Relaxed surfaces of Tl2ZrSeS2 (P21/m)

Miller indices refer to the conventional cell with roughly a = 8.0 Å, b = 3.8 Å, c = 10.8 Å, beta = 98.1°. A slab's termination, or an adsorbate's site, needn't be the most stable one. Unless it was free, the lattice is the bulk crystal's, which may come from another functional.

A (001) slab (8 S, 4 Se, 8 Tl and 4 Zr atoms), relaxed in r2SCAN+rVV10:
24
Lattice="3.7391 0 0 0 7.8229 0 0 0 35.6683" pbc="T T F"
Tl 2.804 2.839 7.461
Se 0.935 1.429 9.259
S 2.804 4.737 9.633
Zr 0.935 3.505 10.864
Tl 2.804 7.477 10.93
S 2.804 2.472 12.363
S 0.935 5.384 12.751
Tl 0.935 0.341 14.151
Zr 2.804 4.345 14.249
S 0.935 3.124 15.484
Se 2.804 6.422 15.853
Tl 2.804 1.342 17.819
Tl 0.935 5.068 17.849
Se 0.935 7.811 19.815
S 2.804 3.287 20.184
Zr 0.935 2.065 21.419
Tl 2.804 6.07 21.518
S 2.804 1.026 22.918
S 0.935 3.938 23.305
Tl 0.935 6.756 24.738
Zr 2.804 2.905 24.804
S 0.935 1.673 26.035
Se 2.804 4.981 26.409
Tl 0.935 3.571 28.207

A (10-3) slab (16 S, 8 Se, 16 Tl and 8 Zr atoms), relaxed in r2SCAN+rVV10:
48
Lattice="3.7391 0 0 0 24.3402 0 0 0 33.3447" pbc="T T F"
Tl 0.935 3.63 7.408
S 0.935 6.226 8.637
Se 2.804 3.033 9.633
Zr 2.804 5.6 10.186
Tl 0.935 20.651 10.849
S 2.804 8.095 11.183
Tl 2.804 10.988 11.423
Tl 0.935 2.071 11.85
S 0.935 5.247 12.035
S 0.935 23.326 11.954
Zr 0.935 7.686 12.94
Se 2.804 20.179 13.087
Se 0.935 10.265 13.596
Zr 2.804 22.755 13.592
Tl 0.935 13.58 14.204
S 2.804 0.922 14.481
Tl 2.804 4.042 14.502
S 2.804 7.112 14.597
S 0.935 16.279 15.436
Tl 0.935 19.293 15.374
S 0.935 22.458 15.397
Tl 2.804 9.854 16
Zr 0.935 0.592 16.278
Se 2.804 13.126 16.477
Se 0.935 3.184 16.868
Zr 2.804 15.718 17.067
Tl 0.935 6.456 17.344
S 2.804 0.031 17.909
S 2.804 18.192 17.948
Tl 2.804 21.357 17.971
S 0.935 9.198 18.748
Tl 0.935 12.268 18.843
S 0.935 15.388 18.864
Tl 2.804 2.729 19.141
Se 2.804 6.045 19.749
Zr 0.935 17.895 19.753
Se 0.935 20.471 20.257
Zr 2.804 8.624 20.405
S 2.804 11.063 21.31
S 2.804 17.324 21.391
Tl 2.804 14.239 21.494
Tl 0.935 5.322 21.922
S 0.935 8.215 22.162
Tl 2.804 19.999 22.496
Zr 0.935 10.71 23.158
Se 0.935 13.276 23.712
S 2.804 10.084 24.708
Tl 2.804 12.68 25.936

A (10-2) slab (12 S, 6 Se, 12 Tl and 6 Zr atoms), relaxed in r2SCAN+rVV10:
36
Lattice="3.7391 0 0 0 17.5658 0 0 0 31.2149" pbc="T T F"
Tl 0.935 4.249 7.462
S 0.935 7.044 8.13
Se 2.804 4.127 9.76
Zr 2.804 6.752 9.775
Tl 2.804 12.281 9.9
S 2.804 9.398 10.241
S 0.935 6.784 11.657
Zr 0.935 9.351 12.044
Tl 0.935 3.657 12.125
Tl 0.935 15.365 12.069
Se 0.935 12.009 12.174
S 0.935 0.693 12.765
S 2.804 9.121 13.784
Tl 2.804 6.088 14.334
Se 2.804 15.353 14.384
Zr 2.804 0.439 14.464
Tl 2.804 12.063 14.61
S 2.804 3.024 14.916
S 0.935 0.413 16.299
Tl 0.935 8.941 16.605
Zr 0.935 2.999 16.75
Se 0.935 5.651 16.831
Tl 0.935 14.915 16.881
S 0.935 11.883 17.43
S 2.804 2.745 18.45
Se 2.804 8.994 19.041
Tl 2.804 5.638 19.146
Tl 2.804 17.346 19.09
Zr 2.804 11.652 19.171
S 2.804 14.219 19.558
S 0.935 11.605 20.974
Tl 0.935 8.722 21.315
Zr 0.935 14.251 21.44
Se 0.935 16.877 21.454
S 2.804 13.959 23.085
Tl 2.804 16.754 23.753

A (100) slab (8 S, 4 Se, 8 Tl and 4 Zr atoms), relaxed in r2SCAN+rVV10:
24
Lattice="3.7391 0 0 0 10.3907 0 0 0 31.5615" pbc="T T F"
Tl 2.804 1.437 7.601
Se 0.935 3.361 8.819
Tl 2.804 5.554 9.983
S 2.804 0.462 10.318
Zr 0.935 2.093 11.123
S 0.935 7.891 11.463
S 2.804 3.511 12.154
Zr 2.804 9.281 12.462
S 0.935 0.543 13.274
Tl 0.935 5.914 13.76
Se 2.804 8.072 14.789
Tl 2.804 2.574 15.257
Tl 0.935 9.944 16.305
Se 0.935 4.446 16.773
Tl 2.804 6.604 17.802
S 2.804 1.584 18.288
Zr 0.935 3.237 19.1
S 0.935 9.007 19.407
S 2.804 4.627 20.098
Zr 2.804 0.035 20.439
S 0.935 1.666 21.244
Tl 0.935 6.964 21.578
Se 2.804 9.157 22.743
Tl 0.935 0.69 23.96

A (10-1) slab (8 S, 4 Se, 8 Tl and 4 Zr atoms), relaxed in r2SCAN+rVV10:
24
Lattice="3.7391 0 0 0 12.1269 0 0 0 27.1835" pbc="T T F"
Tl 2.804 1.458 7.634
S 0.935 8.075 7.985
Tl 0.935 5.163 8.404
S 2.804 11.036 9.056
Zr 2.804 8.451 9.598
Se 0.935 2.033 9.844
Se 2.804 5.975 10.573
Zr 0.935 11.665 10.757
S 0.935 9.139 11.356
Tl 2.804 3.014 12.056
S 2.804 12.105 12.447
Tl 0.935 6.484 12.998
Tl 2.804 9.5 14.186
S 0.935 3.878 14.737
Tl 0.935 0.842 15.128
S 2.804 6.845 15.827
Zr 2.804 4.319 16.427
Se 0.935 10.009 16.61
Se 2.804 1.824 17.339
Zr 0.935 7.532 17.586
S 0.935 4.947 18.127
Tl 2.804 10.82 18.779
S 2.804 7.908 19.199
Tl 0.935 2.399 19.549

A (20-1) slab (12 S, 6 Se, 12 Tl and 6 Zr atoms), relaxed in r2SCAN+rVV10 with the first 18 atoms held:
36
Lattice="3.7391 0 0 0 21.1863 0 0 0 30.0963" pbc="T T F"
S 0.935 19.746 12.616
S 2.804 1.683 12.695
Se 2.804 16.553 12.919
Se 0.935 12.459 13.377
S 0.935 6.142 13.601
S 2.804 9.265 13.679
Tl 0.935 3.433 14.952
Zr 0.935 10.45 15.035
Tl 0.935 17.753 14.994
Zr 2.804 7.045 15.061
Tl 2.804 14.062 15.144
Tl 2.804 20.928 15.102
S 0.935 8.23 16.417
S 2.804 11.353 16.496
Se 2.804 5.037 16.72
Se 0.935 0.943 17.178
S 0.935 15.813 17.402
S 2.804 18.936 17.48
Tl 2.804 1.553 7.666
Se 0.935 2.839 9.549
S 0.935 17.664 9.761
S 2.804 20.797 9.815
Tl 0.935 15.082 11.105
Zr 0.935 0.773 11.197
Zr 2.804 18.543 11.174
Tl 2.804 4.415 11.422
Tl 2.804 11.174 11.488
Tl 0.935 6.321 18.608
Tl 0.935 13.081 18.674
Zr 2.804 16.723 18.9
Zr 0.935 20.139 18.922
Tl 2.804 2.413 18.991
S 0.935 17.885 20.281
S 2.804 21.018 20.335
Se 2.804 14.656 20.548
Tl 0.935 15.943 22.43

A (001) slab (12 S, 6 Se, 12 Tl and 6 Zr atoms), relaxed in r2SCAN+rVV10 with the first 14 atoms held:
36
Lattice="3.7391 0 0 0 7.8229 0 0 0 45.9625" pbc="T T F"
Tl 2.804 1.338 17.794
Tl 0.935 5.072 17.874
Se 0.935 7.822 19.769
S 2.804 3.291 20.108
Zr 0.935 2.085 21.33
Tl 2.804 6.088 21.426
S 2.804 1.047 22.801
S 0.935 3.951 23.161
Tl 0.935 6.732 24.537
Zr 2.804 2.913 24.633
S 0.935 1.707 25.855
Se 2.804 4.999 26.193
Tl 2.804 7.749 28.088
Tl 0.935 3.659 28.168
Tl 2.804 2.835 7.47
Se 0.935 1.424 9.268
S 2.804 4.732 9.641
Zr 0.935 3.5 10.872
Tl 2.804 7.473 10.939
S 2.804 2.468 12.372
S 0.935 5.38 12.759
Tl 0.935 0.336 14.16
Zr 2.804 4.341 14.256
S 0.935 3.124 15.495
Se 2.804 6.416 15.861
Se 0.935 6.405 30.101
S 2.804 1.874 30.468
Zr 0.935 0.657 31.706
Tl 2.804 4.662 31.803
S 2.804 7.441 33.204
S 0.935 2.53 33.59
Tl 0.935 5.348 35.023
Zr 2.804 1.498 35.091
S 0.935 0.266 36.321
Se 2.804 3.574 36.695
Tl 0.935 2.163 38.493
